Relaxed structures: Co3Pt5

One point defect at a time was put into Co3Pt5: Co vacancy (next to 4 Co and 8 Pt); Pt vacancy (site 3 of 3). The perfect cell has 32 atoms. Its lattice was held, and the atoms relaxed.

A neutral Co vacancy (next to 4 Co and 8 Pt) in Co3Pt5 (Cmmm), 32-atom cell, spin-polarized, relaxed in r2SCAN:
{"group": "Fmmm", "cell": {"a": 7.636, "b": 15.229, "c": 15.416}, "sites": [["Co", "4b", 0, 0, 0.5], ["Co", "8c", 0, 0.25, 0.25], ["Co", "16j", 0.25, 0.25, 0.125], ["Co", "16n", 0.2476, 0, 0.3757], ["Pt", "8h", 0, 0.2491, 0], ["Pt", "8i", 0, 0, 0.249], ["Pt", "16k", 0.25, 0.1315, 0.25], ["Pt", "16m", 0, 0.1235, 0.1239], ["Pt", "16m", 0, 0.1252, 0.3748], ["Pt", "16o", 0.2489, 0.1184, 0]]}

A neutral Co vacancy (next to 4 Co and 8 Pt) in Co3Pt5 (Cmmm), 32-atom cell, spin-polarized, relaxed in PBEsol:
{"group": "Fmmm", "cell": {"a": 7.559, "b": 15.058, "c": 15.213}, "sites": [["Co", "4b", 0, 0, 0.5], ["Co", "8c", 0, 0.25, 0.25], ["Co", "16j", 0.25, 0.25, 0.1262], ["Co", "16n", 0.2482, 0, 0.3756], ["Pt", "8h", 0, 0.2492, 0], ["Pt", "8i", 0, 0, 0.2498], ["Pt", "16k", 0.25, 0.1314, 0.25], ["Pt", "16m", 0, 0.1237, 0.1241], ["Pt", "16m", 0, 0.1252, 0.3753], ["Pt", "16o", 0.2477, 0.1174, 0]]}

A neutral Pt vacancy (site 3 of 3) in Co3Pt5 (Cmmm), 32-atom cell, spin-polarized, relaxed in r2SCAN:
{"group": "Fmm2", "cell": {"a": 7.636, "b": 15.416, "c": 15.229}, "sites": [["Co", "8b", 0.25, 0.25, 0.4997], ["Co", "8c", 0, 0.1233, 0.7537], ["Co", "8c", 0, 0.1233, 0.4985], ["Co", "8c", 0, 0.1237, 0.2507], ["Co", "8c", 0, 0.1241, 0.9994], ["Co", "8d", 0.2457, 0, 0.7515], ["Pt", "4a", 0, 0, 0.1305], ["Pt", "4a", 0, 0, 0.3694], ["Pt", "4a", 0, 0, 0.6343], ["Pt", "8b", 0.25, 0.25, 0.2499], ["Pt", "8c", 0, 0.2497, 0.8824], ["Pt", "8c", 0, 0.2499, 0.1179], ["Pt", "8d", 0.246, 0, 0.9979], ["Pt", "16e", 0.2433, 0.1225, 0.8735], ["Pt", "16e", 0.2497, 0.1247, 0.6249]]}

A neutral Pt vacancy (site 3 of 3) in Co3Pt5 (Cmmm), 32-atom cell, spin-polarized, relaxed in PBEsol:
{"group": "Fmm2", "cell": {"a": 7.559, "b": 15.213, "c": 15.058}, "sites": [["Co", "8b", 0.25, 0.25, 0.5], ["Co", "8c", 0, 0.1201, 0.7526], ["Co", "8c", 0, 0.1243, 0.2503], ["Co", "8c", 0, 0.1254, 0.4991], ["Co", "8c", 0, 0.1266, 0.9999], ["Co", "8d", 0.2436, 0, 0.7517], ["Pt", "4a", 0, 0, 0.1326], ["Pt", "4a", 0, 0, 0.3698], ["Pt", "4a", 0, 0, 0.6313], ["Pt", "8b", 0.25, 0.25, 0.2505], ["Pt", "8c", 0, 0.2497, 0.3816], ["Pt", "8c", 0, 0.2498, 0.6191], ["Pt", "8d", 0.2401, 0, 0.9975], ["Pt", "16e", 0.2422, 0.1222, 0.8737], ["Pt", "16e", 0.2496, 0.1247, 0.6245]]}
